Relaxed structures from a DFT study of Ta on W's site at the stacking fault on (110) in WSi2 (I4/mmm)

They can include metastable forms and reference structures, such as a clean host or a free molecule. Learned potentials proposed many of the starting structures, and made any amorphous part.

A guest at one site (Si88TaW43), relaxed in r2SCAN:
132
Lattice="9.0289 0 0 4.4602 7.8503 0 -2.2572 0 24.9182" pbc="T T T"
Si 1.114 0.648 1.167
Si 5.629 0.648 1.167
W 3.372 1.962 1.165
W 7.887 1.962 1.165
Si 5.631 3.277 1.167
Si 10.145 3.276 1.167
Si 3.344 4.573 1.167
Si 7.859 4.573 1.167
W 5.602 5.887 1.165
W 10.117 5.887 1.165
Si 7.861 7.202 1.167
Si 12.375 7.202 1.167
W -0.001 -0.001 3.434
W 4.514 0 3.434
Si 2.259 1.314 3.436
Si 6.774 1.314 3.437
Si 4.486 2.61 3.436
Si 9 2.61 3.437
W 2.231 3.925 3.434
W 6.746 3.925 3.434
Si 4.49 5.239 3.437
Si 9.004 5.24 3.437
Si 6.715 6.535 3.437
Si 11.23 6.535 3.437
Si 1.112 0.646 5.707
Si 5.625 0.646 5.707
W 3.373 1.962 5.702
W 7.887 1.962 5.706
Si 5.634 3.278 5.706
Si 10.149 3.278 5.706
Si 3.342 4.571 5.706
Si 7.857 4.572 5.707
W 5.603 5.887 5.706
W 10.117 5.887 5.706
Si 7.863 7.204 5.706
Si 12.377 7.202 5.707
Si 2.257 1.31 7.972
Si 6.775 1.312 7.976
Si 4.488 2.614 7.971
Si 8.998 2.612 7.976
W 2.228 3.927 7.971
W 6.75 3.929 7.971
Si 4.49 5.236 7.978
Si 9.005 5.237 7.977
Si 6.715 6.538 7.978
Si 11.229 6.538 7.977
W 4.454 7.845 7.971
W 8.977 7.847 7.971
Si 1.138 0.643 10.24
Si 5.66 0.643 10.244
Ta 3.372 1.963 10.248
W 7.887 1.963 10.235
Si 1.085 3.283 10.244
Si 5.606 3.282 10.24
Si 3.371 4.574 10.25
Si 7.885 4.571 10.242
W 5.603 5.888 10.239
W 10.117 5.888 10.236
Si 3.32 7.204 10.242
Si 7.834 7.202 10.249
Si 3.403 0.629 12.475
Si 7.91 0.647 12.471
W 1.103 1.966 12.488
W 5.641 1.959 12.488
Si 3.341 3.297 12.475
Si 7.862 3.278 12.471
Si 5.631 4.569 12.471
Si 10.138 4.574 12.473
W 3.342 5.9 12.488
W 7.862 5.875 12.488
Si 5.573 7.207 12.471
Si 10.095 7.202 12.472
W 2.258 0.001 14.732
W 6.772 0 14.742
Si 0.001 1.314 14.736
Si 4.519 1.313 14.734
Si 2.225 2.614 14.734
Si 6.743 2.612 14.736
W 4.486 3.926 14.732
W 9.001 3.927 14.742
Si 2.231 5.24 14.738
Si 6.747 5.236 14.737
Si 4.457 6.541 14.737
Si 8.973 6.537 14.738
Si -1.147 0.647 17.007
Si 3.368 0.648 17.005
W 1.115 1.961 17.004
W 5.628 1.965 17.004
Si 3.376 3.279 17.005
Si 7.89 3.279 17.006
Si 1.084 4.572 17.007
Si 5.598 4.572 17.007
W 3.346 5.887 17.004
W 7.858 5.89 17.004
Si 5.606 7.204 17.007
Si 10.12 7.205 17.007
W 2.257 0 19.276
W 6.771 0 19.275
Si 0.002 1.315 19.275
Si 4.516 1.315 19.275
Si 2.228 2.611 19.276
Si 6.742 2.611 19.275
W 4.487 3.925 19.276
W 9.002 3.925 19.275
Si 2.232 5.24 19.275
Si 6.746 5.24 19.276
Si 4.458 6.536 19.276
Si 8.972 6.536 19.276
Si -1.143 0.649 21.545
Si 3.371 0.649 21.546
W 1.115 1.963 21.545
W 5.63 1.963 21.545
Si 3.373 3.277 21.545
Si 7.888 3.277 21.546
Si 1.087 4.574 21.545
Si 5.601 4.574 21.545
W 3.345 5.888 21.545
W 7.86 5.888 21.545
Si 5.604 7.202 21.545
Si 10.118 7.202 21.545
W 2.257 0 23.814
W 6.772 0 23.814
Si 0.001 1.314 23.815
Si 4.516 1.314 23.815
Si 2.229 2.611 23.815
Si 6.743 2.611 23.815
W 4.487 3.925 23.814
W 9.002 3.925 23.814
Si 2.231 5.239 23.815
Si 6.746 5.239 23.815
Si 4.459 6.536 23.815
Si 8.973 6.536 23.815

A guest at one site (Si88TaW43), relaxed in r2SCAN:
132
Lattice="9.0289 0 0 4.4602 7.8503 0 -2.2572 0 24.9182" pbc="T T T"
Si 1.114 0.649 1.167
Si 5.628 0.648 1.168
W 3.373 1.963 1.163
W 7.887 1.962 1.163
Si 5.631 3.277 1.167
Si 10.145 3.277 1.168
Si 3.344 4.573 1.168
Si 7.858 4.573 1.167
W 5.602 5.888 1.163
W 10.116 5.887 1.163
Si 7.861 7.202 1.168
Si 12.374 7.201 1.167
W 0 0 3.43
W 4.514 0 3.433
Si 2.259 1.314 3.439
Si 6.774 1.315 3.438
Si 4.486 2.611 3.439
Si 9 2.61 3.438
W 2.23 3.925 3.433
W 6.744 3.925 3.432
Si 4.49 5.24 3.438
Si 9.003 5.239 3.439
Si 6.715 6.535 3.438
Si 11.23 6.536 3.439
Si 1.112 0.647 5.704
Si 5.625 0.646 5.71
W 3.377 1.966 5.705
W 7.882 1.969 5.703
Si 5.633 3.279 5.708
Si 10.148 3.278 5.709
Si 3.342 4.571 5.709
Si 7.856 4.571 5.708
W 5.607 5.881 5.703
W 10.113 5.884 5.705
Si 7.865 7.203 5.709
Si 12.377 7.202 5.704
Si 2.26 1.312 7.977
Si 6.767 1.316 7.98
Si 4.483 2.611 7.979
Si 8.999 2.617 7.98
W 2.23 3.924 7.987
W 6.744 3.924 7.987
Si 4.49 5.232 7.98
Si 9.006 5.238 7.979
Si 6.723 6.532 7.98
Si 11.23 6.537 7.977
Ta 4.46 7.849 7.998
W 8.974 7.849 7.985
Si 1.155 0.646 10.247
Si 5.652 0.648 10.246
W 3.381 1.964 10.25
Si 1.086 3.282 10.242
Si 5.605 3.278 10.244
Si 3.374 4.568 10.243
Si 7.884 4.572 10.245
W 10.109 5.886 10.25
Si 3.305 7.204 10.247
Si 7.837 7.202 10.245
W 7.879 1.974 10.256
W 5.61 5.876 10.256
Si 3.401 0.644 12.472
Si 7.912 0.645 12.468
W 1.115 1.961 12.477
W 5.628 1.961 12.488
Si 3.345 3.281 12.47
Si 7.857 3.284 12.469
Si 5.633 4.566 12.469
Si 10.144 4.569 12.47
W 3.344 5.889 12.478
W 7.861 5.889 12.488
Si 5.578 7.205 12.468
Si 10.088 7.207 12.471
W 2.257 0.001 14.732
W 6.773 0.001 14.732
Si 0.003 1.313 14.733
Si 4.516 1.312 14.735
Si 2.228 2.612 14.734
Si 6.743 2.613 14.735
W 4.487 3.927 14.73
W 9.003 3.925 14.73
Si 2.232 5.239 14.734
Si 6.746 5.238 14.735
Si 4.457 6.539 14.733
Si 8.972 6.539 14.735
Si -1.146 0.647 17.005
Si 3.368 0.647 17.005
W 1.115 1.963 17
W 5.629 1.963 16.999
Si 3.376 3.279 17.004
Si 7.891 3.279 17.004
Si 1.084 4.572 17.005
Si 5.598 4.572 17.005
W 3.345 5.888 17
W 7.86 5.888 17
Si 5.606 7.204 17.004
Si 10.121 7.204 17.005
W 2.257 0 19.272
W 6.772 0 19.272
Si 0.002 1.315 19.274
Si 4.516 1.315 19.274
Si 2.228 2.611 19.274
Si 6.742 2.611 19.275
W 4.487 3.925 19.272
W 9.002 3.926 19.272
Si 2.232 5.24 19.274
Si 6.747 5.24 19.274
Si 4.458 6.536 19.274
Si 8.972 6.536 19.274
Si -1.143 0.649 21.545
Si 3.371 0.649 21.545
W 1.115 1.963 21.542
W 5.63 1.963 21.541
Si 3.373 3.277 21.545
Si 7.888 3.277 21.545
Si 1.087 4.574 21.545
Si 5.601 4.574 21.545
W 3.345 5.888 21.541
W 7.86 5.888 21.542
Si 5.604 7.202 21.545
Si 10.118 7.202 21.545
W 2.257 0 23.812
W 6.772 0 23.811
Si 0.001 1.315 23.815
Si 4.516 1.314 23.815
Si 2.229 2.611 23.815
Si 6.743 2.611 23.815
W 4.487 3.925 23.812
W 9.002 3.925 23.812
Si 2.231 5.24 23.815
Si 6.746 5.24 23.815
Si 4.459 6.536 23.815
Si 8.973 6.536 23.815

A guest at one site (Si88TaW43), relaxed in r2SCAN:
132
Lattice="9.0289 0 0 4.4602 7.8503 0 -2.2572 0 24.9182" pbc="T T T"
Si 1.114 0.648 1.168
Si 5.628 0.648 1.167
W 3.372 1.962 1.157
W 7.887 1.962 1.16
Si 5.63 3.276 1.168
Si 10.145 3.277 1.167
Si 3.344 4.573 1.167
Si 7.859 4.574 1.168
W 5.602 5.888 1.16
W 10.117 5.888 1.159
Si 7.861 7.202 1.167
Si 12.374 7.201 1.168
Si 2.258 1.313 3.433
Si 6.774 1.314 3.438
Si 4.487 2.611 3.434
Si 8.999 2.61 3.439
W 2.225 3.933 3.427
W 6.749 3.928 3.43
Si 4.49 5.24 3.438
Si 9.004 5.24 3.437
Si 6.715 6.535 3.439
Si 11.23 6.535 3.438
W 4.455 7.847 3.43
W 8.98 7.841 3.427
Si 1.113 0.647 5.709
Si 5.631 0.643 5.709
Ta 3.373 1.962 5.717
W 7.887 1.962 5.716
Si 5.632 3.277 5.708
Si 10.143 3.281 5.708
Si 3.342 4.577 5.709
Si 7.854 4.57 5.709
W 5.603 5.887 5.717
W 10.117 5.887 5.718
Si 7.864 7.198 5.708
Si 12.38 7.205 5.708
Si 2.258 1.31 7.986
Si 6.775 1.311 7.98
Si 4.487 2.614 7.986
Si 8.998 2.613 7.98
W 2.225 3.932 8.006
W 6.749 3.927 7.999
Si 4.49 5.238 7.98
Si 9.004 5.238 7.981
Si 6.715 6.536 7.98
Si 11.23 6.536 7.981
W 4.455 7.847 7.999
W 8.979 7.842 8.005
Si 1.143 0.646 10.244
Si 5.659 0.645 10.244
W 7.887 1.963 10.248
Si 1.085 3.28 10.244
Si 5.602 3.279 10.243
Si 3.375 4.57 10.244
Si 7.888 4.571 10.243
W 5.603 5.888 10.248
Si 3.317 7.204 10.243
Si 7.83 7.205 10.244
W 3.372 1.962 10.253
W 10.117 5.888 10.251
Si 3.4 0.645 12.471
Si 7.914 0.644 12.47
W 1.115 1.963 12.481
W 5.63 1.962 12.48
Si 3.345 3.28 12.47
Si 7.859 3.281 12.47
Si 5.629 4.57 12.471
Si 10.144 4.569 12.47
W 3.345 5.888 12.48
W 7.859 5.888 12.48
Si 5.575 7.206 12.47
Si 10.089 7.206 12.469
W 2.258 0.001 14.73
W 6.772 0.001 14.729
Si 0.002 1.313 14.734
Si 4.517 1.313 14.734
Si 2.228 2.613 14.734
Si 6.742 2.613 14.734
W 4.488 3.926 14.73
W 9.002 3.926 14.729
Si 2.233 5.238 14.734
Si 6.747 5.238 14.734
Si 4.458 6.538 14.734
Si 8.972 6.538 14.734
Si -1.147 0.647 17.004
Si 3.368 0.647 17.005
W 1.115 1.963 16.998
W 5.629 1.963 16.998
Si 3.376 3.279 17.004
Si 7.891 3.279 17.004
Si 1.084 4.572 17.004
Si 5.598 4.572 17.004
W 3.345 5.888 16.998
W 7.859 5.888 16.997
Si 5.606 7.204 17.004
Si 10.121 7.204 17.004
W 2.257 0 19.269
W 6.771 0 19.27
Si 0.002 1.315 19.274
Si 4.516 1.315 19.274
Si 2.228 2.611 19.274
Si 6.742 2.611 19.274
W 4.487 3.925 19.27
W 9.002 3.925 19.269
Si 2.232 5.24 19.274
Si 6.747 5.24 19.274
Si 4.458 6.536 19.274
Si 8.972 6.536 19.274
Si -1.143 0.648 21.544
Si 3.371 0.649 21.544
W 1.115 1.963 21.539
W 5.63 1.963 21.539
Si 3.374 3.277 21.544
Si 7.888 3.277 21.544
Si 1.087 4.574 21.544
Si 5.601 4.574 21.544
W 3.345 5.888 21.539
W 7.86 5.888 21.539
Si 5.604 7.202 21.544
Si 10.118 7.202 21.544
W 2.257 0 23.808
W 6.771 0 23.809
Si 0.001 1.314 23.814
Si 4.516 1.314 23.815
Si 2.229 2.611 23.814
Si 6.743 2.611 23.815
W 4.488 3.926 23.809
W 9.002 3.925 23.808
Si 2.231 5.239 23.815
Si 6.746 5.24 23.815
Si 4.459 6.536 23.815
Si 8.973 6.536 23.815

A guest at one site (Si88TaW43), relaxed in r2SCAN:
132
Lattice="9.0289 0 0 4.4602 7.8503 0 -2.2572 0 24.9182" pbc="T T T"
Si 1.116 0.649 1.168
Si 5.633 0.646 1.168
Ta 3.372 1.962 1.17
W 7.887 1.962 1.17
Si 5.629 3.275 1.168
Si 10.141 3.279 1.168
Si 3.344 4.578 1.168
Si 7.857 4.572 1.168
W 5.602 5.888 1.169
W 10.117 5.888 1.17
Si 7.861 7.197 1.168
Si 12.377 7.203 1.168
Si 2.258 1.314 3.445
Si 6.775 1.314 3.439
Si 4.487 2.611 3.445
Si 8.999 2.611 3.439
Si 4.489 5.24 3.439
Si 9.004 5.24 3.44
Si 6.716 6.534 3.439
Si 11.23 6.535 3.44
W 2.225 3.934 3.458
W 6.75 3.928 3.453
W 4.456 7.847 3.453
W 8.98 7.841 3.458
Si 1.112 0.646 5.709
Si 5.626 0.646 5.71
W 3.373 1.962 5.73
W 7.887 1.962 5.726
Si 5.633 3.278 5.709
Si 10.148 3.279 5.71
Si 3.341 4.571 5.71
Si 7.857 4.572 5.709
W 5.603 5.887 5.726
W 10.117 5.887 5.728
Si 7.864 7.203 5.71
Si 12.378 7.203 5.709
W 4.514 -0.001 7.995
Si 2.259 1.312 7.981
Si 6.774 1.312 7.98
Si 4.486 2.612 7.981
Si 9 2.612 7.981
W 2.23 3.924 7.995
W 6.745 3.925 7.995
Si 4.49 5.237 7.981
Si 9.004 5.237 7.981
Si 6.715 6.537 7.981
Si 11.229 6.537 7.981
W 4.459 7.849 7.995
Si 1.142 0.645 10.244
Si 5.657 0.645 10.244
W 3.372 1.962 10.244
W 7.887 1.963 10.244
Si 1.088 3.28 10.244
Si 5.602 3.28 10.244
Si 3.373 4.57 10.244
Si 7.887 4.571 10.244
W 5.603 5.888 10.244
W 10.117 5.888 10.244
Si 3.318 7.205 10.244
Si 7.832 7.205 10.244
Si 3.399 0.645 12.47
Si 7.914 0.645 12.47
W 1.115 1.963 12.475
W 5.629 1.963 12.475
Si 3.345 3.28 12.469
Si 7.859 3.28 12.47
Si 5.63 4.57 12.47
Si 10.144 4.57 12.47
W 3.345 5.888 12.475
W 7.859 5.888 12.475
Si 5.575 7.205 12.47
Si 10.089 7.205 12.469
W 2.258 0.001 14.724
W 6.772 0.001 14.724
Si 0.002 1.313 14.733
Si 4.517 1.313 14.733
Si 2.228 2.613 14.733
Si 6.742 2.613 14.733
W 4.488 3.926 14.724
W 9.002 3.926 14.724
Si 2.232 5.238 14.733
Si 6.747 5.238 14.733
Si 4.458 6.538 14.733
Si 8.972 6.538 14.733
Si -1.147 0.647 17.004
Si 3.368 0.647 17.004
W 1.115 1.963 16.992
W 5.629 1.963 16.992
Si 3.376 3.279 17.003
Si 7.891 3.279 17.003
Si 1.083 4.572 17.004
Si 5.598 4.572 17.004
W 3.345 5.888 16.992
W 7.859 5.888 16.992
Si 5.606 7.204 17.003
Si 10.121 7.204 17.003
W 2.257 0.001 19.263
W 6.771 0 19.264
Si 0.002 1.315 19.272
Si 4.516 1.315 19.273
Si 2.228 2.611 19.273
Si 6.742 2.61 19.273
W 4.488 3.926 19.264
W 9.002 3.925 19.263
Si 2.232 5.24 19.273
Si 6.747 5.241 19.273
Si 4.458 6.536 19.273
Si 8.972 6.536 19.273
Si -1.143 0.649 21.544
Si 3.371 0.648 21.544
W 1.115 1.963 21.53
W 5.629 1.963 21.534
Si 3.373 3.277 21.544
Si 7.888 3.277 21.543
Si 1.086 4.574 21.544
Si 5.602 4.574 21.544
W 3.345 5.888 21.534
W 7.86 5.888 21.531
Si 5.604 7.202 21.543
Si 10.117 7.202 21.544
Si 0 1.313 23.81
Si 4.516 1.314 23.815
Si 2.23 2.612 23.81
Si 6.743 2.612 23.815
W 4.492 3.928 23.804
W 8.997 3.934 23.799
Si 2.231 5.24 23.815
Si 6.746 5.24 23.814
Si 4.459 6.535 23.815
Si 8.973 6.536 23.814
W 6.722 7.842 23.799
W 11.227 7.848 23.804

A guest at one site (Si88TaW43), relaxed in r2SCAN:
132
Lattice="9.0289 0 0 4.4602 7.8503 0 -2.2572 0 24.9182" pbc="T T T"
Si 1.113 0.649 1.169
Si 5.63 0.649 1.174
W 3.367 1.971 1.186
W 7.891 1.965 1.181
Si 5.63 3.277 1.168
Si 10.145 3.277 1.169
Si 3.344 4.573 1.169
Si 7.859 4.572 1.169
W 5.598 5.885 1.181
W 10.122 5.879 1.186
Si 7.859 7.201 1.174
Si 12.376 7.201 1.168
Si 2.26 1.315 3.44
Si 6.774 1.314 3.439
Si 4.485 2.61 3.44
Si 9.001 2.61 3.44
Si 4.489 5.239 3.439
Si 9.004 5.24 3.44
Si 6.716 6.535 3.44
Si 11.23 6.535 3.44
W 0 0 3.451
W 4.515 0 3.455
W 2.23 3.925 3.453
W 6.745 3.925 3.451
Si 1.111 0.646 5.71
Si 5.626 0.646 5.71
W 3.373 1.962 5.724
W 7.888 1.962 5.723
Si 5.634 3.278 5.709
Si 10.149 3.278 5.71
Si 3.341 4.571 5.71
Si 7.856 4.571 5.71
W 5.602 5.887 5.723
W 10.117 5.888 5.724
Si 7.864 7.203 5.71
Si 12.378 7.204 5.709
Si 2.26 1.312 7.98
Si 6.774 1.312 7.98
Si 4.485 2.612 7.98
Si 8.999 2.612 7.98
W 2.23 3.924 7.992
W 6.744 3.924 7.992
Si 4.49 5.237 7.98
Si 9.004 5.237 7.98
Si 6.715 6.537 7.98
Si 11.229 6.537 7.98
W 4.46 7.849 7.992
W 8.974 7.849 7.992
Si 1.143 0.645 10.244
Si 5.657 0.645 10.244
W 3.373 1.962 10.241
W 7.887 1.962 10.241
Si 1.088 3.28 10.243
Si 5.602 3.28 10.243
Si 3.372 4.57 10.244
Si 7.887 4.57 10.244
W 5.603 5.888 10.241
W 10.117 5.888 10.241
Si 3.318 7.205 10.243
Si 7.832 7.205 10.243
Si 3.4 0.645 12.47
Si 7.914 0.646 12.47
W 1.115 1.963 12.472
W 5.629 1.963 12.472
Si 3.345 3.28 12.469
Si 7.859 3.28 12.469
Si 5.63 4.571 12.47
Si 10.144 4.571 12.47
W 3.345 5.888 12.472
W 7.859 5.888 12.472
Si 5.575 7.205 12.469
Si 10.089 7.205 12.469
W 2.257 0.001 14.721
W 6.772 0.001 14.721
Si 0.002 1.313 14.733
Si 4.517 1.313 14.733
Si 2.227 2.613 14.733
Si 6.742 2.613 14.733
W 4.488 3.926 14.721
W 9.002 3.926 14.721
Si 2.232 5.238 14.733
Si 6.747 5.239 14.733
Si 4.458 6.538 14.733
Si 8.972 6.538 14.733
Si -1.147 0.647 17.003
Si 3.368 0.647 17.003
W 1.115 1.963 16.989
W 5.63 1.963 16.989
Si 3.376 3.279 17.003
Si 7.891 3.279 17.003
Si 1.083 4.572 17.003
Si 5.598 4.572 17.003
W 3.344 5.888 16.989
W 7.859 5.889 16.989
Si 5.606 7.204 17.002
Si 10.12 7.205 17.003
W 2.257 0 19.258
W 6.771 0 19.262
Si 0.002 1.316 19.273
Si 4.516 1.315 19.273
Si 2.227 2.611 19.273
Si 6.743 2.611 19.274
W 4.487 3.925 19.262
W 9.001 3.925 19.259
Si 2.231 5.24 19.273
Si 6.747 5.24 19.273
Si 4.458 6.536 19.274
Si 8.972 6.535 19.273
Si -1.144 0.649 21.544
Si 3.373 0.649 21.539
W 1.11 1.971 21.527
W 5.634 1.966 21.531
Si 3.373 3.278 21.544
Si 7.888 3.277 21.544
Si 1.087 4.574 21.544
Si 5.601 4.573 21.544
W 3.34 5.885 21.532
W 7.865 5.879 21.527
Si 5.602 7.201 21.539
Si 10.118 7.202 21.544
Ta 2.257 0 23.816
W 6.772 0 23.816
Si -0.003 1.317 23.816
Si 4.514 1.313 23.816
Si 2.229 2.616 23.815
Si 6.741 2.61 23.815
W 4.487 3.925 23.816
W 9.002 3.925 23.816
Si 2.233 5.24 23.816
Si 6.746 5.235 23.816
Si 4.461 6.537 23.815
Si 8.978 6.534 23.815
